Relaxed surfaces of MoWB4 (Pmmn)

Miller indices refer to the conventional cell with roughly a = 2.9 Å, b = 7.7 Å, c = 5.1 Å. A slab's termination, or an adsorbate's site, needn't be the most stable one. Unless it was free, the lattice is the bulk crystal's, which may come from another functional.

A (001) slab (24 B, 6 Mo and 6 W atoms), relaxed in r2SCAN with the first 12 atoms held:
36
Lattice="2.9238 0 0 0 7.7238 0 0 0 28.2454" pbc="T T F"
Mo 2.193 1.931 12.438
B 2.193 4.175 12.433
B 2.193 7.41 12.433
B 0.731 0.313 13.278
B 0.731 3.548 13.278
Mo 0.731 5.793 13.273
W 0.731 1.931 14.962
B 0.731 4.176 14.966
B 0.731 7.41 14.966
B 2.193 0.314 15.808
B 2.193 3.548 15.808
W 2.193 5.793 15.812
Mo 2.193 1.931 7.596
B 2.193 4.208 7.652
B 2.193 7.377 7.652
B 0.731 0.32 8.078
B 0.731 3.542 8.078
Mo 0.731 5.793 8.223
W 0.731 1.931 9.911
B 0.731 4.2 9.932
B 0.731 7.386 9.932
B 2.193 0.313 10.742
B 2.193 3.549 10.742
W 2.193 5.793 10.746
Mo 2.193 1.931 17.507
B 2.193 4.174 17.498
B 2.193 7.412 17.498
B 0.731 0.347 18.31
B 0.731 3.515 18.31
Mo 0.731 5.793 18.325
W 0.731 1.931 20.024
B 0.731 4.178 20.191
B 0.731 7.407 20.191
B 2.193 0.345 20.623
B 2.193 3.517 20.623
W 2.193 5.793 20.634

A (101) slab (40 B, 10 Mo and 10 W atoms), relaxed in r2SCAN:
60
Lattice="5.8466 0 0 0 7.7238 0 0 0 25.7159" pbc="T T F"
Mo 2.928 1.931 7.536
B 2.928 4.202 7.602
B 2.928 7.383 7.602
W 0.001 1.931 7.665
B 0 4.216 7.663
B 0 7.37 7.663
B 1.47 0.315 8.046
B 1.47 3.547 8.046
B 4.38 0.316 8.075
B 4.38 3.546 8.075
Mo 1.475 5.793 8.208
W 4.373 5.793 8.238
Mo 1.456 1.931 9.905
W 4.385 1.931 9.922
B 1.46 4.207 9.93
B 4.383 4.205 9.936
B 1.46 7.379 9.93
B 4.383 7.381 9.936
B 0 0.31 10.748
B 2.92 0.311 10.739
B 0 3.552 10.748
B 2.92 3.551 10.739
Mo 0.007 5.793 10.744
W 2.914 5.793 10.742
W 2.927 1.931 12.422
Mo 5.842 1.931 12.422
B 0.002 4.178 12.443
B 2.921 4.179 12.439
B 0.002 7.408 12.443
B 2.921 7.407 12.439
B 1.463 0.317 13.277
B 4.383 0.316 13.272
B 1.463 3.545 13.277
B 4.383 3.546 13.272
W 1.458 5.793 13.294
Mo 4.389 5.793 13.294
W 1.471 1.931 14.974
Mo 4.378 1.931 14.972
B 1.465 4.173 14.976
B 4.385 4.172 14.968
B 1.465 7.413 14.976
B 4.385 7.414 14.968
B 0.001 0.343 15.78
B 2.924 0.345 15.786
B 0.001 3.519 15.78
B 2.924 3.517 15.786
Mo 2.929 5.793 15.811
W 5.846 5.793 15.794
W 0.011 1.931 17.478
Mo 2.909 1.931 17.508
B 0.004 4.178 17.641
B 0.004 7.408 17.641
B 2.914 4.177 17.67
B 2.914 7.409 17.67
B 1.456 0.34 18.114
B 4.385 0.354 18.053
B 1.456 3.521 18.114
B 4.385 3.508 18.053
W 4.383 5.793 18.051
Mo 1.456 5.793 18.18

A (012) slab (40 B, 10 Mo and 10 W atoms), relaxed in r2SCAN:
60
Lattice="2.9238 0 0 0 16.2562 0 0 0 26.1639" pbc="T T F"
B 0.778 3.174 7.886
B 2.24 11.344 7.913
W 2.24 4.86 8.118
Mo 0.778 13.028 8.098
B 0.778 6.758 8.278
B 2.24 15.01 8.271
W 0.778 0.867 8.467
Mo 2.24 9.039 8.458
B 2.24 2.655 8.571
B 0.778 10.825 8.584
B 2.24 6.86 9.234
B 0.778 14.995 9.264
B 0.778 7.813 9.765
B 2.24 15.959 9.827
B 2.24 3.847 10.121
B 0.778 11.989 10.123
Mo 0.778 5.62 10.472
W 2.24 13.761 10.483
Mo 2.24 1.694 10.826
W 0.778 9.824 10.793
B 0.778 3.498 11.139
B 2.24 11.627 11.127
B 0.778 7.693 11.565
B 2.24 15.819 11.598
B 2.24 8.561 12.139
B 0.778 0.432 12.175
B 0.778 4.629 12.563
B 2.24 12.757 12.561
W 2.24 6.432 12.872
Mo 0.778 14.556 12.884
W 0.778 2.492 13.242
Mo 2.24 10.624 13.231
B 2.24 4.296 13.552
B 0.778 12.423 13.553
B 2.24 8.492 13.939
B 0.778 0.364 13.975
B 2.24 1.231 14.55
B 0.778 9.361 14.516
B 2.24 5.426 14.975
B 0.778 13.553 14.987
Mo 0.778 7.23 15.289
W 2.24 15.356 15.322
Mo 2.24 3.304 15.642
W 0.778 11.42 15.631
B 0.778 5.077 15.994
B 2.24 13.191 15.992
B 2.24 1.111 16.349
B 0.778 9.221 16.288
B 0.778 2.064 16.881
B 2.24 10.185 16.85
B 0.778 6.269 17.543
B 2.24 14.355 17.53
W 2.24 8.057 17.647
Mo 0.778 16.141 17.657
B 2.24 2.166 17.837
B 0.778 10.171 17.844
W 0.778 4.065 17.997
Mo 2.24 12.152 18.017
B 2.24 5.75 18.228
B 0.778 13.836 18.201

A (111) slab (40 B, 10 Mo and 10 W atoms), relaxed in r2SCAN with the first 22 atoms held:
60
Lattice="5.8466 0 0 1.4622 8.1282 0 0 0 26.7707" pbc="T T F"
B 2.925 7.9 11.175
B 5.846 7.9 11.174
B 2.922 3.705 11.575
B 5.847 3.705 11.576
B 1.462 2.846 12.183
B 4.384 2.846 12.182
B 2.922 6.779 12.583
B 5.847 6.779 12.584
W 1.458 4.979 12.88
Mo 4.388 4.978 12.883
W 1.464 0.783 13.284
Mo 4.381 0.784 13.28
B 1.462 7.112 13.581
B 4.384 7.112 13.58
B 1.46 2.916 13.981
B 4.385 2.916 13.982
B 2.922 2.057 14.588
B 5.847 2.057 14.589
B 1.46 5.99 14.989
B 4.385 5.99 14.99
Mo 2.926 4.189 15.289
W 5.843 4.191 15.286
B 4.381 0.053 7.926
B 1.469 0.035 8.025
Mo 1.425 6.54 8.127
W 4.426 6.538 8.167
B 5.835 4.548 8.306
Mo 1.427 2.38 8.515
B 2.935 0.595 8.628
B 5.839 0.575 8.598
W 4.411 2.351 8.564
B 1.485 4.513 9.231
B 4.346 4.506 9.224
B 2.918 3.626 9.727
B 5.848 3.595 9.834
B 1.466 7.529 10.174
B 4.385 7.54 10.169
W 2.917 5.776 10.497
Mo 5.856 5.78 10.503
Mo 5.837 1.59 10.845
W 2.93 1.597 10.858
W 5.842 0.013 15.689
Mo 4.375 8.124 15.693
B 2.915 6.357 15.974
B 5.843 6.357 15.981
B 2.893 2.16 16.352
B 5.838 2.158 16.394
B 1.405 1.263 16.991
B 4.379 1.315 16.957
B 2.915 5.188 17.509
B 5.879 5.204 17.531
W 4.41 3.479 17.569
Mo 1.5 3.376 17.723
B 4.401 5.787 17.998
B 1.465 5.803 18.097
Mo 2.948 7.399 18.091
W 5.789 7.47 18.121
B 3.582 1.701 18.554
B 1.767 1.426 18.689
B 2.889 0.422 19.316
